Relaxed structures from a DFT study of interstitial H near the interface of SiO2 on 4H-SiC(1-100)

They can include metastable forms and reference structures, such as a clean host or a free molecule. Learned potentials proposed many of the starting structures, and made any amorphous part.

A periodic cell (C80H5O69Si112, charge +1), relaxed in HSE06:
266
Lattice="12.3112 0 0 0 10.0772 0 -0.1149 0.7693 25.09" pbc="T T T"
Si 7.627 5.164 0.197
Si 4.532 5.275 0.181
C 7.768 7.069 0.208
C 1.495 7.181 0.248
C 4.615 7.189 0.156
H 3.043 10.028 0.185
Si 1.484 5.291 0.325
Si 10.752 5.143 0.366
C 10.746 7.034 0.376
Si 6.101 2.688 1.149
Si 3.032 2.783 1.131
C 9.155 4.539 1.142
C 6.078 4.573 1.062
Si 3.064 7.76 1.133
Si 6.171 7.768 1.061
Si 12.3 2.647 1.171
Si 9.19 2.695 1.241
C -0.006 4.534 1.187
C 3.04 4.676 1.194
Si 9.219 7.755 1.209
Si 12.285 7.758 1.19
C 3.05 9.628 1.208
C 12.241 9.636 1.209
C 6.173 9.651 1.173
C 9.198 9.651 1.197
Si 1.506 0.192 2.05
Si 4.599 0.201 2.03
C 1.535 2.085 2.041
C 4.555 2.099 2.014
Si 7.67 0.187 2.1
Si 10.729 0.184 2.107
C 7.638 2.083 2.079
C 10.749 2.079 2.084
Si 6.114 5.215 2.88
Si 9.184 5.211 2.923
C 3.06 7.137 2.925
C 6.153 7.114 2.862
Si 12.287 5.2 2.955
Si 3.05 5.25 2.954
C 9.212 7.106 2.96
C 12.29 7.1 2.951
Si 1.518 2.706 3.82
Si 4.575 2.709 3.801
Si 7.656 2.705 3.834
Si 10.746 2.703 3.84
C 1.516 4.596 3.849
C 4.589 4.599 3.812
C 7.647 4.593 3.809
C 10.732 4.59 3.824
Si 1.518 7.746 3.826
Si 7.667 7.734 3.816
Si 10.752 7.731 3.841
Si 4.609 7.751 3.785
C 1.505 9.634 3.83
C 4.6 9.639 3.813
C 7.672 9.622 3.857
C 10.741 9.619 3.863
Si 3.052 0.184 4.699
Si 6.128 0.186 4.71
Si 9.208 0.181 4.736
Si 12.285 0.184 4.723
C 3.048 2.08 4.705
C 6.115 2.079 4.696
C 9.204 2.078 4.722
C 12.286 2.081 4.715
Si 1.508 5.226 5.617
Si 4.591 5.227 5.583
Si 7.661 5.226 5.587
Si 10.739 5.225 5.597
C 1.515 7.12 5.614
C 4.601 7.123 5.578
C 7.669 7.117 5.598
C 10.749 7.115 5.617
Si 3.045 2.705 6.469
Si 6.127 2.704 6.457
Si 9.211 2.706 6.489
Si 12.277 2.707 6.482
C 3.055 4.596 6.5
C 6.121 4.592 6.469
C 9.206 4.595 6.485
C 12.271 4.597 6.501
Si -0.028 7.743 6.501
Si 3.062 7.743 6.48
Si 6.134 7.745 6.474
Si 9.21 7.744 6.49
C -0.028 9.63 6.502
C 3.049 9.631 6.484
C 6.133 9.632 6.486
C 9.216 9.631 6.508
C 4.59 2.078 7.328
Si 4.592 10.26 7.35
C 1.498 2.08 7.359
C 7.666 2.08 7.353
C 10.752 2.089 7.397
Si 1.508 10.264 7.369
Si 7.675 10.264 7.367
Si 10.753 10.267 7.392
Si 6.126 5.225 8.23
Si 3.055 5.224 8.278
Si 9.21 5.229 8.257
Si 12.26 5.226 8.277
C -0.036 7.119 8.294
C 3.063 7.118 8.277
C 6.143 7.117 8.253
C 9.212 7.122 8.271
Si 1.485 2.699 9.12
Si 4.599 2.706 9.072
Si 7.668 2.708 9.114
C 7.658 4.596 9.095
Si 1.514 7.747 9.145
Si 4.622 7.734 9.14
Si 7.678 7.75 9.148
C 4.598 9.616 9.124
C 7.684 9.634 9.143
Si 10.751 2.714 9.179
C 1.49 4.59 9.151
C 4.609 4.597 9.17
C 10.729 4.607 9.212
Si 10.731 7.751 9.18
C 1.502 9.632 9.157
C 10.759 9.639 9.176
C 3.055 2.051 9.907
C 6.112 2.071 9.953
C 9.198 2.082 10.018
Si 3.062 10.234 9.991
Si 6.135 10.266 9.983
Si 9.219 10.277 10.04
C -0.013 2.1 10.106
Si -0.024 10.274 10.077
Si 7.653 5.234 10.835
Si 1.471 5.235 10.906
C 1.519 7.126 10.943
C 7.68 7.134 10.935
Si 4.663 5.216 10.97
Si 10.713 5.259 11.011
C 4.659 7.111 10.956
C 10.711 7.153 10.993
Si 3.042 2.694 11.598
Si 6.079 2.676 11.699
C 3.035 4.596 11.731
Si 3.101 7.732 11.716
Si 9.212 2.687 11.785
C 6.21 4.549 11.849
C 9.121 4.566 11.779
Si -0.04 7.769 11.809
Si 6.188 7.811 11.832
C 3.074 9.578 11.793
C 6.145 9.681 11.753
C 9.225 9.699 11.834
Si -0.018 2.754 11.914
C -0.046 4.653 11.927
Si 9.173 7.824 11.869
C -0.016 9.631 11.882
C 1.617 2.066 12.64
C 4.52 2.088 12.581
C 7.607 2.125 12.63
Si 4.607 10.282 12.633
C 10.738 2.09 12.712
Si 1.562 10.245 12.671
Si 7.656 10.337 12.664
Si 10.761 10.295 12.79
O 8.699 4.944 13.132
O 3.281 6.921 13.306
O 12.248 7.108 13.312
Si 2.96 5.22 13.437
Si 7.162 4.447 13.507
O 6.377 7.52 13.465
O 8.967 7.569 13.498
Si 0.059 5.509 13.61
H 10.667 2.482 13.736
O 2.128 2.55 13.919
O 7.313 2.837 13.867
H 4.632 9.826 14.04
Si 3.777 2.738 14.123
O 1.557 5.274 14.193
H 3.136 7.388 14.226
O 7.612 9.735 14.178
O 1.751 9.762 14.213
O 4.005 4.374 14.323
Si 7.663 8.11 14.333
O 10.84 9.821 14.359
O 6.626 5.13 14.833
O 11.388 5.089 14.811
O 4.188 2.067 15.501
O 2.898 7.827 15.594
Si 1.769 9.07 15.661
O 7.669 7.833 15.922
O 0.274 8.533 15.946
Si 11.201 9.411 15.889
O 11.035 3.087 16.448
Si 11.339 4.673 16.378
Si 6.122 5.176 16.361
O 5.085 6.437 16.425
O 9.981 8.668 16.604
O 11.552 0.615 16.783
Si 4.042 7.582 16.808
O 2.316 10.088 16.781
Si 4.201 2.857 16.921
O 5.481 3.81 16.932
O 2.955 3.866 17.095
O 0.457 4.925 17.134
O 10.131 5.435 17.102
O 4.665 9.07 17.072
O 7.433 5.285 17.234
Si 8.525 8.354 17.241
Si 11.709 2.03 17.471
O 0.947 2.423 17.71
Si 3.633 10.175 17.745
Si 1.534 3.926 17.848
O 4.2 1.599 17.943
Si 8.798 5.528 18.015
O 7.792 9.639 17.953
O 3.203 7.194 18.129
O 8.684 7.138 18.331
O 11.042 2.13 18.924
O 8.854 4.356 19.144
O 3.246 9.615 19.207
O 1.814 4.335 19.378
Si 3.33 8.023 19.536
Si 8.005 10.198 19.501
O 9.573 9.784 19.639
O 7.872 1.779 19.785
O 4.808 7.715 20.094
Si 8.538 3.244 20.319
O 2.067 7.622 20.419
O 11.687 8.169 20.36
O 6.98 9.296 20.437
Si 11.274 2.165 20.53
Si 10.66 9.378 20.761
Si 1.205 4.343 20.88
O 11.521 0.649 21.049
O 0.19 3.092 21.003
Si 6.085 8.046 21.043
O 9.896 2.797 21.079
O 0.401 5.747 21.053
Si 0.609 7.354 21.066
O 6.916 6.666 21.243
O 7.773 4.179 21.437
O 2.428 4.145 21.954
O 9.67 8.975 21.962
Si 7.787 5.644 22.17
O 9.222 6.429 22.355
O 5.442 8.344 22.484
O 0.644 7.902 22.57
Si 9.364 7.887 23.082
O 2.934 8.985 23.136
Si 2.74 4.506 23.503
Si 4.474 8.93 23.614
O 7.309 5.468 23.722
Si 1.407 8.795 23.657
O 0.759 10.3 23.7
O 4.987 10.483 23.746
O 4.09 5.415 23.764
O 7.654 0.899 23.881
O 10.495 0.869 23.914
O 1.458 5.418 23.919
O 7.991 8.234 23.923
H 10.687 5.495 24.046
O 10.639 8.108 24.061
Si 11.983 1.036 24.583
Si 6.18 1.114 24.57
Si 9.074 1.207 24.622
O 2.858 3.262 24.578
O -0.091 2.652 24.785
O 5.962 2.72 24.763
O 9.085 2.826 24.832

A periodic cell (C80H5O69Si112, charge +1), relaxed in HSE06:
266
Lattice="12.3112 0 0 0 10.0772 0 -0.1149 0.7693 25.09" pbc="T T T"
Si 7.629 5.17 0.197
Si 4.532 5.282 0.184
C 7.77 7.074 0.208
C 4.614 7.195 0.164
H 3.042 10.03 0.186
Si 1.484 5.296 0.327
C 1.496 7.185 0.251
Si 10.753 5.147 0.367
C 10.748 7.039 0.378
Si 3.033 2.789 1.132
C 9.156 4.544 1.144
C 6.079 4.58 1.064
Si 3.063 7.764 1.136
Si 6.172 7.774 1.06
Si 6.102 2.695 1.15
Si 9.19 2.7 1.241
Si 12.3 2.651 1.173
C 12.304 4.538 1.19
C 3.04 4.681 1.197
Si 9.22 7.76 1.208
Si 12.286 7.762 1.192
C 3.049 9.633 1.21
C 12.24 9.641 1.21
C 6.174 9.658 1.175
C 9.197 9.656 1.197
Si 1.505 0.197 2.049
Si 4.599 0.206 2.029
C 1.535 2.09 2.042
C 4.556 2.105 2.015
Si 7.67 0.193 2.099
Si 10.728 0.189 2.107
C 7.638 2.089 2.081
C 10.747 2.083 2.087
Si 6.115 5.221 2.879
Si 9.183 5.216 2.923
C 3.059 7.142 2.927
C 6.154 7.12 2.862
Si 12.285 5.204 2.956
Si 3.05 5.255 2.954
C 9.212 7.111 2.959
C 12.289 7.104 2.953
Si 1.517 2.71 3.819
Si 4.575 2.714 3.801
Si 7.655 2.711 3.835
Si 10.744 2.707 3.842
C 1.514 4.599 3.847
C 4.59 4.604 3.813
C 7.647 4.598 3.811
C 10.728 4.595 3.828
Si 7.668 7.74 3.813
Si 10.751 7.735 3.841
Si 1.517 7.751 3.825
Si 4.609 7.757 3.783
C 1.504 9.638 3.83
C 4.6 9.645 3.812
C 7.672 9.628 3.857
C 10.739 9.624 3.865
Si 3.051 0.188 4.697
Si 6.127 0.192 4.708
Si 9.206 0.186 4.737
Si 12.284 0.188 4.723
C 3.048 2.083 4.705
C 6.115 2.085 4.699
C 9.201 2.084 4.728
C 12.285 2.085 4.715
Si 1.503 5.231 5.611
Si 4.591 5.233 5.581
Si 7.66 5.232 5.585
Si 10.734 5.23 5.601
C 1.512 7.124 5.612
C 4.6 7.129 5.576
C 7.669 7.122 5.594
C 10.746 7.119 5.617
Si 3.042 2.707 6.468
Si 6.125 2.709 6.459
Si 9.207 2.71 6.495
Si 12.277 2.71 6.48
C 3.051 4.598 6.489
C 6.123 4.597 6.47
C 9.197 4.6 6.497
C 12.267 4.599 6.498
Si -0.031 7.746 6.499
Si 3.059 7.748 6.475
Si 9.207 7.749 6.488
Si 6.136 7.752 6.466
C -0.029 9.633 6.5
C 3.048 9.635 6.481
C 6.133 9.638 6.484
C 9.212 9.638 6.511
C 4.591 2.08 7.331
Si 4.589 10.263 7.346
C 1.497 2.082 7.358
C 7.658 2.09 7.367
C 10.751 2.091 7.396
Si 1.507 10.265 7.37
Si 7.67 10.272 7.369
Si 10.753 10.269 7.391
Si 6.128 5.237 8.224
C 6.145 7.124 8.242
Si 3.036 5.23 8.256
Si 9.203 5.236 8.27
Si 12.257 5.229 8.271
C -0.039 7.121 8.288
C 3.061 7.123 8.268
C 9.208 7.128 8.272
Si 1.484 2.698 9.119
Si 4.588 2.697 9.075
Si 7.661 2.716 9.13
C 1.485 4.59 9.143
C 4.602 4.589 9.132
C 7.641 4.608 9.138
Si 1.511 7.747 9.147
Si 4.623 7.745 9.124
Si 7.674 7.762 9.141
C 4.598 9.627 9.121
C 7.676 9.646 9.147
Si 10.756 2.714 9.174
C 10.725 4.607 9.208
Si 10.732 7.752 9.178
C 1.501 9.632 9.154
C 10.759 9.639 9.174
C 3.05 2.047 9.911
C 6.105 2.101 9.993
C 9.197 2.079 10.009
Si 3.057 10.227 10.002
Si 6.126 10.277 9.993
Si 9.222 10.273 10.036
C -0.015 2.099 10.104
Si -0.022 10.271 10.081
Si 1.469 5.236 10.904
Si 4.563 5.236 10.867
Si 7.668 5.286 10.87
C 1.517 7.125 10.928
C 4.669 7.107 10.916
C 7.682 7.157 10.937
Si 10.732 5.256 11.002
C 10.711 7.148 10.988
Si 3.027 2.69 11.605
C 3.035 4.584 11.724
Si 6.041 2.651 11.764
Si 9.223 2.67 11.765
C 9.135 4.554 11.777
Si 3.104 7.699 11.764
Si -0.031 7.762 11.806
Si 6.175 7.819 11.824
C 3.076 9.568 11.786
C 6.132 9.684 11.757
C 9.231 9.694 11.829
Si -0.014 2.749 11.915
C -0.046 4.645 11.924
C 6.218 4.569 11.942
Si 9.185 7.826 11.87
C -0.016 9.626 11.88
C 4.496 2.086 12.609
C 7.619 2.102 12.623
Si 7.659 10.309 12.65
C 1.61 2.052 12.652
C 10.734 2.086 12.706
H 5.674 5.159 12.706
Si 1.569 10.218 12.69
Si 4.583 10.269 12.657
Si 10.769 10.29 12.791
O 8.807 4.898 13.168
O 3.296 6.921 13.211
O 12.23 7.098 13.303
Si 2.976 5.341 13.433
O 6.382 7.488 13.448
O 8.96 7.55 13.492
Si 0.072 5.506 13.615
H 10.667 2.478 13.729
Si 7.362 4.338 13.657
O 2.104 2.541 13.932
O 7.418 2.739 13.923
Si 3.737 2.783 14.134
H 4.632 9.815 14.059
O 1.56 5.25 14.174
O 1.745 9.712 14.214
O 7.606 9.718 14.166
O 4.009 4.412 14.285
Si 7.655 8.093 14.332
O 10.824 9.832 14.36
O 11.393 5.084 14.812
O 6.69 5.065 14.873
O 4.188 2.099 15.491
O 2.799 7.734 15.738
Si 1.772 8.997 15.665
O 7.66 7.822 15.92
O 0.243 8.531 15.947
Si 11.193 9.418 15.892
Si 11.349 4.679 16.382
Si 6.118 5.155 16.405
O 5.087 6.401 16.416
O 11.03 3.096 16.458
O 9.959 8.679 16.59
O 2.303 10.093 16.741
O 11.521 0.623 16.792
Si 3.999 7.519 16.823
Si 4.202 2.834 16.937
O 5.496 3.777 16.959
O 2.968 3.855 17.116
O 0.465 4.927 17.139
O 10.133 5.445 17.097
O 4.639 9.014 17.073
Si 8.515 8.358 17.241
O 7.437 5.272 17.265
Si 11.707 2.034 17.477
O 0.946 2.424 17.707
Si 3.609 10.134 17.714
O 4.2 1.554 17.926
Si 1.539 3.924 17.853
Si 8.812 5.534 18.027
O 7.786 9.639 17.962
O 3.287 7.089 18.212
O 8.685 7.143 18.333
O 11.049 2.142 18.936
O 8.884 4.366 19.159
O 3.207 9.578 19.178
O 1.807 4.328 19.386
Si 8.016 10.205 19.506
Si 3.346 8.002 19.556
O 9.585 9.788 19.636
O 7.887 1.788 19.785
O 4.819 7.761 20.156
Si 8.554 3.25 20.326
O 2.082 7.609 20.449
O 11.698 8.168 20.359
Si 11.282 2.166 20.54
O 7.005 9.315 20.464
Si 10.671 9.378 20.757
Si 1.205 4.343 20.887
O 0.195 3.091 21.025
O 11.529 0.648 21.053
O 9.903 2.795 21.096
O 0.398 5.745 21.064
Si 0.617 7.352 21.073
Si 6.108 8.07 21.075
O 6.935 6.683 21.256
O 7.782 4.186 21.44
O 2.433 4.15 21.958
O 9.681 8.973 21.959
Si 7.798 5.649 22.175
O 9.236 6.426 22.367
O 5.486 8.358 22.531
O 0.64 7.904 22.577
Si 9.377 7.89 23.083
O 2.939 8.982 23.137
Si 2.743 4.512 23.504
Si 4.478 8.939 23.624
O 7.314 5.47 23.726
Si 1.41 8.798 23.657
O 0.765 10.305 23.705
O 4.091 5.422 23.769
O 4.973 10.5 23.758
O 7.651 0.904 23.882
O 10.495 0.872 23.915
O 1.459 5.422 23.924
O 8.006 8.24 23.927
H 10.689 5.497 24.048
O 10.65 8.115 24.064
Si 11.983 1.04 24.582
Si 6.177 1.123 24.571
Si 9.073 1.211 24.621
O 2.861 3.268 24.58
O -0.092 2.656 24.788
O 5.964 2.729 24.766
O 9.084 2.83 24.834

A periodic cell (C80H5O69Si112, net moment 1 μB), relaxed in HSE06:
266
Lattice="12.3112 0 0 0 10.0772 0 -0.1149 0.7693 25.09" pbc="T T T"
Si 7.627 5.171 0.202
Si 4.53 5.284 0.188
C 7.769 7.076 0.209
C 1.493 7.187 0.249
C 4.612 7.197 0.165
H 3.04 10.034 0.188
Si 1.482 5.297 0.33
Si 10.749 5.148 0.371
C 10.746 7.041 0.379
Si 3.03 2.79 1.138
C 9.153 4.545 1.146
C 6.077 4.582 1.066
Si 3.061 7.767 1.139
Si 6.17 7.775 1.065
Si 6.099 2.696 1.155
Si 9.187 2.701 1.245
Si 12.297 2.652 1.175
C 12.302 4.539 1.189
C 3.038 4.683 1.198
Si 9.217 7.761 1.211
Si 12.283 7.764 1.195
C 3.047 9.635 1.211
C 12.237 9.642 1.211
C 6.171 9.659 1.177
C 9.195 9.657 1.199
Si 4.596 0.208 2.035
C 1.532 2.091 2.043
C 4.553 2.107 2.017
Si 1.502 0.199 2.054
Si 7.667 0.195 2.106
Si 10.725 0.191 2.112
C 7.635 2.091 2.083
C 10.745 2.085 2.088
Si 6.111 5.223 2.885
Si 9.179 5.217 2.928
C 3.055 7.144 2.927
C 6.15 7.122 2.862
Si 12.281 5.206 2.958
Si 3.046 5.257 2.959
C 9.208 7.113 2.959
C 12.285 7.106 2.953
Si 1.514 2.712 3.824
Si 4.572 2.716 3.808
Si 7.651 2.712 3.841
Si 10.74 2.709 3.847
C 1.509 4.602 3.844
C 4.587 4.607 3.814
C 7.643 4.6 3.811
C 10.724 4.596 3.826
Si 7.664 7.741 3.82
Si 10.746 7.737 3.846
Si 1.512 7.753 3.83
Si 4.604 7.758 3.79
C 1.5 9.641 3.83
C 4.596 9.647 3.814
C 7.668 9.629 3.858
C 10.735 9.626 3.866
Si 3.048 0.191 4.704
Si 6.124 0.194 4.716
Si 9.202 0.188 4.744
Si 12.28 0.19 4.728
C 3.046 2.086 4.707
C 6.111 2.087 4.701
C 9.198 2.085 4.728
C 12.282 2.087 4.715
Si 1.497 5.233 5.612
Si 4.586 5.235 5.589
Si 7.655 5.232 5.593
Si 10.728 5.231 5.604
C 1.506 7.127 5.609
C 4.595 7.131 5.576
C 7.663 7.124 5.595
C 10.739 7.121 5.617
Si 3.041 2.712 6.477
Si 6.121 2.712 6.468
Si 9.202 2.712 6.502
Si 12.273 2.713 6.485
C 3.04 4.603 6.481
C 6.12 4.6 6.473
C 9.195 4.601 6.493
C 12.261 4.602 6.495
Si 9.2 7.749 6.497
Si 12.274 7.748 6.504
Si 3.053 7.751 6.48
Si 6.129 7.752 6.477
C 3.044 9.64 6.481
C 6.128 9.639 6.485
C 9.207 9.638 6.511
C 12.277 9.636 6.5
C 4.589 2.086 7.339
C 1.494 2.087 7.359
C 7.655 2.089 7.367
C 10.748 2.092 7.395
Si 1.503 10.27 7.375
Si 4.586 10.271 7.355
Si 7.665 10.272 7.379
Si 10.748 10.271 7.397
Si 6.119 5.234 8.241
C 6.135 7.126 8.245
Si 3.03 5.232 8.255
Si 9.193 5.234 8.276
Si 12.25 5.232 8.275
C 3.05 7.128 8.263
C 9.199 7.127 8.273
C 12.264 7.124 8.285
Si 1.483 2.706 9.126
Si 4.595 2.713 9.095
Si 7.653 2.719 9.139
C 1.474 4.596 9.14
C 4.575 4.601 9.114
C 7.65 4.607 9.137
Si 1.503 7.751 9.148
Si 4.611 7.752 9.133
C 4.592 9.636 9.119
C 7.67 9.641 9.15
Si 10.75 2.716 9.179
C 10.72 4.607 9.204
Si 10.722 7.75 9.182
Si 7.662 7.753 9.157
C 1.496 9.637 9.153
C 10.754 9.639 9.173
C 3.047 2.057 9.915
C 6.114 2.097 10.016
C 9.195 2.075 10.005
Si 3.055 10.24 10.005
Si 6.122 10.285 10.003
Si 9.214 10.27 10.04
C -0.018 2.103 10.104
Si -0.027 10.275 10.081
Si 1.455 5.242 10.909
Si 4.571 5.242 10.879
Si 7.623 5.247 10.909
C 1.501 7.133 10.924
C 4.639 7.133 10.907
C 7.665 7.145 10.943
Si 10.707 5.247 11.007
C 10.698 7.143 10.986
Si 3.029 2.711 11.611
C 3.004 4.6 11.718
C 6.085 4.598 11.744
Si 6.071 2.735 11.796
Si 9.205 2.671 11.762
C 9.124 4.543 11.808
Si 3.094 7.714 11.758
Si -0.045 7.763 11.801
Si 6.154 7.807 11.831
C 3.068 9.585 11.786
C 6.125 9.682 11.759
C 9.225 9.683 11.828
Si -0.02 2.754 11.919
C 12.246 4.65 11.928
Si 9.164 7.814 11.865
C -0.023 9.628 11.877
C 4.502 2.108 12.608
Si 7.651 10.317 12.644
C 1.607 2.06 12.656
C 7.637 2.115 12.664
C 10.727 2.082 12.699
Si 1.565 10.229 12.684
Si 4.584 10.295 12.651
H 6.051 4.975 12.774
Si 10.759 10.289 12.781
O 8.936 4.84 13.222
O 3.274 6.94 13.207
O 12.216 7.105 13.302
Si 2.98 5.352 13.421
O 6.356 7.496 13.461
O 8.946 7.533 13.489
Si 0.07 5.513 13.614
H 10.664 2.464 13.726
O 2.105 2.543 13.938
O 7.645 2.606 14.024
Si 3.744 2.803 14.126
H 4.62 9.831 14.052
O 1.559 5.263 14.169
O 1.732 9.707 14.208
O 7.61 9.71 14.16
O 3.994 4.428 14.299
Si 7.64 8.086 14.32
O 10.829 9.834 14.357
Si 8.144 4.104 14.455
O 11.411 5.106 14.839
O 6.799 4.927 14.916
O 4.192 2.111 15.487
O 2.794 7.723 15.736
Si 1.773 8.989 15.651
O 7.668 7.82 15.918
Si 11.198 9.422 15.883
O 0.245 8.531 15.954
Si 11.349 4.689 16.398
Si 6.139 5.132 16.393
O 5.1 6.381 16.354
O 11.038 3.103 16.474
O 9.965 8.691 16.594
O 2.312 10.085 16.726
O 11.527 0.626 16.79
Si 4.019 7.496 16.788
Si 4.208 2.831 16.934
O 5.495 3.777 16.998
O 4.652 8.996 17.047
O 2.967 3.846 17.128
O 10.125 5.449 17.113
O 0.459 4.928 17.173
Si 8.519 8.362 17.231
O 7.388 5.311 17.362
Si 11.711 2.033 17.482
O 0.947 2.419 17.729
Si 3.624 10.119 17.687
O 4.208 1.539 17.914
Si 1.543 3.92 17.863
Si 8.805 5.55 18.047
O 7.79 9.645 17.961
O 3.33 7.06 18.194
O 8.707 7.165 18.343
O 11.046 2.134 18.941
O 8.903 4.375 19.178
O 3.223 9.556 19.151
O 1.818 4.323 19.398
Si 3.361 7.982 19.529
Si 8.018 10.207 19.502
O 9.587 9.795 19.641
O 7.89 1.791 19.786
O 4.824 7.752 20.16
Si 8.559 3.252 20.33
O 2.088 7.595 20.418
O 11.704 8.168 20.353
Si 11.281 2.162 20.543
O 7.007 9.316 20.464
Si 10.676 9.376 20.755
Si 1.206 4.341 20.891
O 0.192 3.091 21.03
O 11.534 0.645 21.058
O 9.903 2.788 21.105
O 0.401 5.745 21.067
Si 0.628 7.352 21.06
Si 6.111 8.07 21.075
O 6.941 6.685 21.262
O 7.782 4.184 21.448
O 2.431 4.146 21.966
O 9.688 8.964 21.957
Si 7.8 5.648 22.179
O 9.24 6.422 22.371
O 5.488 8.362 22.531
O 0.656 7.91 22.562
Si 9.381 7.887 23.085
O 2.941 8.989 23.139
Si 2.741 4.513 23.511
Si 4.479 8.941 23.627
O 7.313 5.472 23.728
Si 1.411 8.8 23.656
O 0.761 10.305 23.704
O 4.09 5.424 23.771
O 4.974 10.502 23.757
O 7.65 0.906 23.884
O 10.492 0.873 23.917
O 1.457 5.425 23.925
O 8.01 8.239 23.926
H 10.685 5.5 24.051
O 10.655 8.113 24.064
Si 11.981 1.04 24.586
Si 6.176 1.124 24.576
Si 9.071 1.212 24.626
O 2.859 3.269 24.584
O -0.094 2.656 24.788
O 5.962 2.731 24.767
O 9.082 2.832 24.836
